Relaxed surfaces of YRbHf2O6 (P4/mmm)

Miller indices refer to the conventional cell with roughly a = 3.9 Å, c = 11.0 Å. A slab's termination, or an adsorbate's site, needn't be the most stable one. Unless it was free, the lattice is the bulk crystal's, which may come from another functional.

A (102) slab (8 Hf, 24 O, 4 Rb and 4 Y atoms), relaxed in r2SCAN+rVV10:
40
Lattice="3.8485 0 0 0 13.5784 0 0 0 27.0138" pbc="T T F"
O 0 13.441 7.596
Hf 1.924 0.489 8.128
O 1.924 10.343 8.137
O 1.924 6.818 8.312
Y 0 11.287 8.738
O 1.924 2.166 8.825
Rb 0 4.672 8.919
Hf 1.924 8.46 9.112
O 0 9.098 9.598
O 1.924 12.729 9.577
O 0 11.456 11.066
O 1.924 8.074 11.188
O 1.924 4.73 11.299
Hf 1.924 12.142 11.563
Y 0 9.2 11.912
Rb 0 2.414 12.005
Hf 1.924 6.283 12.279
O 1.924 0.04 12.642
O 0 6.957 12.731
O 1.924 10.386 12.694
O 1.924 5.863 14.32
O 0 9.291 14.282
O 1.924 2.631 14.372
Hf 1.924 9.966 14.735
Rb 0 0.256 15.009
Y 0 7.049 15.102
Hf 1.924 4.107 15.451
O 1.924 11.518 15.715
O 1.924 8.174 15.826
O 0 4.793 15.947
O 1.924 3.52 17.437
O 0 7.151 17.416
Hf 1.924 7.789 17.901
Rb 0 11.577 18.095
O 1.924 0.504 18.189
Y 0 4.962 18.276
O 1.924 9.431 18.702
Hf 1.924 2.181 18.886
O 1.924 5.906 18.877
O 0 2.808 19.418

A (001) slab (4 Hf, 12 O, 2 Rb and 2 Y atoms), relaxed in r2SCAN+rVV10:
20
Lattice="5.4427 0 0 0 5.4427 0 0 0 27.086" pbc="T T F"
Rb 0 0 8.489
O 2.721 0 9.523
O 0 2.721 9.523
Hf 2.721 0 11.343
Hf 0 2.721 11.343
O 1.357 1.357 12.159
O 4.086 1.357 12.159
O 1.357 4.086 12.159
O 4.086 4.086 12.159
Y 0 0 13.549
Y 2.721 2.721 13.537
O 1.364 1.364 14.927
O 4.078 1.364 14.927
O 1.364 4.078 14.927
O 4.078 4.078 14.927
Hf 2.721 0 15.743
Hf 0 2.721 15.743
O 2.721 0 17.563
O 0 2.721 17.563
Rb 2.721 2.721 18.597

A (101) slab (12 Hf, 36 O, 6 Rb and 6 Y atoms), relaxed in r2SCAN+rVV10 with the first 22 atoms held:
60
Lattice="7.6971 0 0 0 11.8295 0 0 0 26.8176" pbc="T T F"
Rb 0 4.037 11.589
Rb 3.849 4.037 11.589
O 0 11.259 12.039
O 3.849 11.259 12.039
Hf 1.924 0.202 12.305
Hf 5.773 0.202 12.305
O 1.924 1.924 12.897
O 5.773 1.924 12.897
O 1.924 8.018 12.959
O 5.773 8.018 12.959
Y 0 9.325 13.409
Y 3.849 9.325 13.409
O 1.924 4.897 13.92
O 5.773 4.897 13.92
O 1.924 10.633 13.859
O 5.773 10.633 13.859
Hf 1.924 6.62 14.513
Hf 5.773 6.62 14.513
O 0 7.392 14.778
O 3.849 7.392 14.778
Rb 0 2.785 15.228
Rb 3.849 2.785 15.228
O 0 0.348 8.113
O 3.849 0.434 8.145
Rb 0 5.024 8.428
Hf 1.901 1.119 8.502
Hf 5.796 1.119 8.502
O 1.779 2.886 8.85
O 5.918 2.886 8.85
O 1.921 9.384 9.423
O 5.776 9.384 9.423
Y 0 10.473 9.813
Y 3.849 10.467 9.808
O 1.918 0.169 10.227
O 5.779 0.169 10.227
O 1.787 6.117 10.325
O 5.911 6.117 10.325
Hf 1.909 7.87 10.857
Hf 5.788 7.87 10.857
O 0 8.627 11.183
O 3.849 8.578 11.16
O 3.849 10.024 15.634
O 0 10.073 15.657
Hf 1.939 10.781 15.96
Hf 5.758 10.781 15.96
O 2.062 0.704 16.493
O 5.635 0.704 16.493
O 1.931 6.652 16.591
O 5.766 6.652 16.591
Y 0 8.184 17.01
Y 3.849 8.178 17.005
O 1.928 9.267 17.394
O 5.769 9.267 17.394
O 2.07 3.935 17.967
O 5.627 3.935 17.967
Hf 1.948 5.702 18.315
Hf 5.75 5.702 18.315
Rb 3.849 1.798 18.389
O 0 6.387 18.672
O 3.849 6.473 18.705

A (100) slab (6 Hf, 18 O, 3 Rb and 3 Y atoms), relaxed in r2SCAN+rVV10 with the first 16 atoms held:
30
Lattice="3.8485 0 0 0 11.186 0 0 0 27.4456" pbc="T T F"
O 0 1.383 11.799
Hf 1.924 2.199 11.799
O 1.924 4.021 11.799
O 1.924 7.165 11.799
Hf 1.924 8.987 11.799
O 0 9.803 11.799
Y 0 0 13.723
O 1.924 1.383 13.723
Rb 0 5.593 13.723
O 1.924 9.803 13.723
O 0 1.383 15.647
Hf 1.924 2.199 15.647
O 1.924 4.021 15.647
O 1.924 7.165 15.647
Hf 1.924 8.987 15.647
O 0 9.803 15.647
O 0 9.81 7.838
Hf 1.924 9.031 8.058
O 1.924 7.241 8.311
Y 0 0.083 9.912
O 1.924 1.265 9.926
O 1.924 9.757 9.886
Rb 0 5.778 10.087
Rb 0 5.408 17.359
O 1.924 9.921 17.52
Y 0 11.103 17.534
O 1.924 1.429 17.559
O 1.924 3.945 19.134
Hf 1.924 2.155 19.388
O 0 1.376 19.607

A (311) slab (18 Hf, 54 O, 9 Rb and 9 Y atoms), relaxed in r2SCAN+rVV10 with the first 36 atoms held:
90
Lattice="11.8295 0 0 3.7562 11.576 0 0 0 26.6393" pbc="T T F"
O 5.68 5.834 11.41
O 11.774 5.776 11.43
O 13.652 11.564 11.43
Rb 9.045 11.139 11.58
O 2.56 4.927 11.729
O 8.653 4.869 11.75
O 4.438 10.715 11.729
Hf 10.376 4.31 11.947
Y 14.334 9.423 12.185
Hf 2.706 2.96 12.422
O 10.522 2.344 12.64
O 4.428 2.402 12.62
O 12.4 8.132 12.64
Rb 7.793 7.707 12.79
O 1.308 1.495 12.939
O 3.186 7.283 12.939
O 7.401 1.437 12.96
Hf 9.124 0.878 13.157
Y 13.082 5.991 13.394
Hf 5.21 11.104 13.632
O 11.148 4.699 13.85
O 6.933 10.545 13.829
O 13.026 10.487 13.85
Rb 6.541 4.275 13.999
O 1.934 3.851 14.149
O 3.812 9.639 14.149
O 9.905 9.581 14.169
Hf 11.628 9.022 14.366
Y 11.83 2.559 14.604
Hf 3.958 7.672 14.842
O 5.68 7.113 15.039
O 9.896 1.267 15.06
O 11.774 7.055 15.06
Rb 5.289 0.843 15.209
O 0.682 0.418 15.359
O 2.56 6.207 15.359
O 12.716 3.319 7.967
O 9.448 4.282 8.018
O 3.862 9.398 8.099
O 3.85 1.328 8.152
Rb 8.811 10.439 8.262
Hf 10.678 2.992 8.354
Hf 2.152 1.81 8.642
O 9.998 1.139 8.7
Y 14.346 7.909 8.69
O 12.397 6.818 9.041
O 1.028 0.327 9.268
O 3.184 5.948 9.33
Rb 7.902 6.444 9.458
O 6.686 9.308 9.58
Hf 12.748 11.299 9.649
O 7.221 0.155 9.708
Hf 4.928 9.872 9.695
Y 13.113 4.863 9.754
O 12.973 9.281 10.002
O 11.179 3.359 10.253
O 2.048 2.59 10.478
O 9.874 8.288 10.456
O 3.722 8.343 10.551
Rb 6.511 3.008 10.709
Hf 11.618 7.743 10.676
Y 11.875 1.248 11.089
Hf 3.946 6.374 11.206
O 8.636 6.23 15.303
Hf 10.348 5.629 15.587
Y 14.28 10.757 15.835
O 4.488 3.794 16.109
Hf 2.721 4.249 16.101
O 10.646 3.643 16.18
O 12.412 9.346 16.247
Rb 8 9.024 16.402
O 3.177 8.56 16.554
O 1.378 2.692 16.743
O 7.697 3.025 16.846
O 3.213 0.047 16.931
Hf 9.312 2.178 17.015
Y 13.035 7.096 17.042
Hf 1.539 0.679 17.147
O 9.141 0.145 17.421
Rb 6.388 5.473 17.4
O 11.121 6.013 17.444
O 1.938 5.157 17.752
O 3.998 10.903 17.885
Y 11.799 4.049 18.076
O 10.177 9.927 18.101
Hf 11.982 10.076 18.063
Hf 3.552 9.016 18.456
O 10.394 2.614 18.63
O 13.34 8.645 18.77
O 4.861 7.857 18.91

A (310) slab (18 Hf, 54 O, 9 Rb and 9 Y atoms), relaxed in r2SCAN+rVV10 with the first 34 atoms held:
90
Lattice="11.186 0 0 0 12.1702 0 0 0 26.8532" pbc="T T F"
O 1.383 5.477 11.601
O 9.803 5.477 11.601
O 1.383 11.562 11.601
O 9.803 11.562 11.601
Hf 2.199 3.651 12.21
O 4.021 3.651 12.21
O 7.165 3.651 12.21
Hf 8.987 3.651 12.21
Y 0 9.736 12.21
Rb 5.593 9.736 12.21
O 1.383 1.826 12.818
O 9.803 1.826 12.818
O 1.383 7.911 12.818
O 9.803 7.911 12.818
Hf 2.199 0 13.427
O 4.021 0 13.427
O 7.165 0 13.427
Hf 8.987 0 13.427
Y 0 6.085 13.427
Rb 5.593 6.085 13.427
O 1.383 4.26 14.035
O 9.803 4.26 14.035
O 1.383 10.345 14.035
O 9.803 10.345 14.035
Y 0 2.434 14.644
Rb 5.593 2.434 14.644
Hf 2.199 8.519 14.644
O 4.021 8.519 14.644
O 7.165 8.519 14.644
Hf 8.987 8.519 14.644
O 1.383 0.609 15.252
O 9.803 0.609 15.252
O 1.383 6.694 15.252
O 9.803 6.694 15.252
O 11.138 3.48 8.009
O 10.078 10.108 8.036
O 3.352 3.227 8.195
O 7.647 3.103 8.362
Hf 1.732 2.494 8.511
Hf 9.354 2.512 8.55
Y 10.959 8.329 8.688
O 1.591 0.541 9.02
Rb 5.674 8.706 9.033
O 9.738 0.682 9.211
O 1.283 6.689 9.171
O 9.692 6.659 9.205
O 7.305 10.775 9.65
Hf 9.141 10.908 9.602
Rb 5.532 4.557 9.824
Y 11.154 5.042 9.766
Hf 2.241 11.029 9.881
O 4.043 10.928 10.096
O 1.389 9.194 10.175
O 1.353 3.036 10.389
O 9.811 3.096 10.402
O 9.832 9.077 10.48
O 3.984 7.283 10.81
Hf 2.159 7.297 10.894
Rb 5.751 0.954 11.021
Y 11.109 1.2 11.007
O 7.088 7.313 11.038
Hf 8.925 7.274 11.007
Hf 2.261 4.896 15.846
O 4.098 4.858 15.815
Y 0.077 10.97 15.846
Rb 5.435 11.217 15.832
O 7.202 4.887 16.043
Hf 9.027 4.873 15.96
O 1.354 3.093 16.373
O 1.375 9.074 16.451
O 9.833 9.135 16.464
O 9.797 2.977 16.679
O 7.143 1.242 16.757
Hf 8.945 1.141 16.972
Rb 5.654 7.614 17.029
Y 0.032 7.128 17.088
O 3.881 1.396 17.203
Hf 2.045 1.263 17.251
O 1.494 5.511 17.649
O 1.448 11.489 17.642
O 9.903 5.481 17.682
Rb 5.512 3.465 17.821
O 9.595 11.629 17.833
Y 0.227 3.841 18.165
Hf 1.832 9.658 18.303
Hf 9.454 9.676 18.342
O 3.539 9.067 18.491
O 7.834 8.943 18.658
O 1.108 2.062 18.818
O 0.048 8.69 18.844

A (312) slab (18 Hf, 54 O, 9 Rb and 9 Y atoms), relaxed in r2SCAN+rVV10 with the first 40 atoms held:
90
Lattice="12.1702 0 0 4.8681 11.4478 0 0 0 28.3801" pbc="T T F"
Hf 8.519 3.702 11.939
O 4.26 0.072 12.106
O 10.345 0.072 12.106
O 4.868 8.812 12.072
Y 2.434 1.553 12.406
Rb 10.953 7.276 12.406
O 6.694 3.033 12.707
O 12.779 3.033 12.707
O 4.868 5.741 12.74
Hf 13.387 10.851 12.874
Hf 4.868 3.96 13.128
O 0.609 0.33 13.295
O 6.694 0.33 13.295
O 13.387 9.071 13.261
Y 10.953 1.811 13.595
Rb 7.302 7.535 13.595
O 3.043 3.292 13.896
O 9.128 3.292 13.896
O 13.387 5.999 13.93
Hf 9.736 11.11 14.063
Hf 13.387 4.219 14.317
O 3.043 0.589 14.484
O 9.128 0.589 14.484
O 9.736 9.33 14.45
Y 7.302 2.07 14.785
Rb 3.651 7.794 14.785
O 5.477 3.551 15.085
O 11.562 3.551 15.085
O 9.736 6.258 15.119
Hf 6.085 11.369 15.252
Hf 9.736 4.478 15.506
O 6.085 9.589 15.64
O 5.477 0.848 15.673
O 11.562 0.848 15.673
Y 3.651 2.329 15.974
Rb 12.17 8.053 15.974
O 1.826 3.81 16.274
O 7.911 3.81 16.274
O 6.085 6.517 16.308
Hf 9.736 0.18 16.441
O 2.838 0.843 8.512
O 4.373 4.138 8.762
Y 0.79 0.954 8.971
O 11.386 2.412 9.219
Hf 3.756 2.588 9.486
O 5.125 1.014 9.567
O 8.791 9.27 9.739
O 16.296 11.056 9.735
Rb 6.192 6.148 9.967
Hf 8.538 11.027 10.049
Y 9.723 1.122 10.163
O 1.775 2.632 10.283
O 8.005 2.556 10.375
O 12.261 5.402 10.738
Hf 12.153 3.569 10.755
O 6.616 11.368 10.861
O 12.87 11.296 10.975
Y 6.363 1.298 11.214
O 4.243 2.818 11.524
Rb 14.595 7.008 11.464
O 10.385 2.81 11.649
Hf 4.836 10.592 11.597
O 8.38 5.533 11.733
Hf 6.031 4.667 16.686
Rb 8.413 8.301 16.791
O 1.712 1.139 16.89
O 7.997 1.169 16.923
O 14.596 9.846 16.87
Y 12.183 2.58 17.042
O 10.372 4.203 17.518
O 4.208 4.298 17.455
O 14.377 6.752 17.529
Hf 6.006 0.992 17.754
Hf 2.386 4.96 17.817
Rb 4.821 8.59 17.919
O 10.453 1.391 18.048
O 4.038 1.386 18.069
Y 8.606 2.855 18.247
O 6.508 2.964 18.331
O 7.179 10.097 18.562
Hf 2.354 0.462 18.684
O 12.976 4.111 18.804
O 11.246 10.971 18.767
Hf 11.153 4.747 19.308
Rb 13.152 9.226 19.479
O 10.978 6.522 19.615
O 0.76 1.167 19.675
Hf 10.975 1.278 19.996
O 10.068 3.168 20.122
O 14.96 11.242 20.551
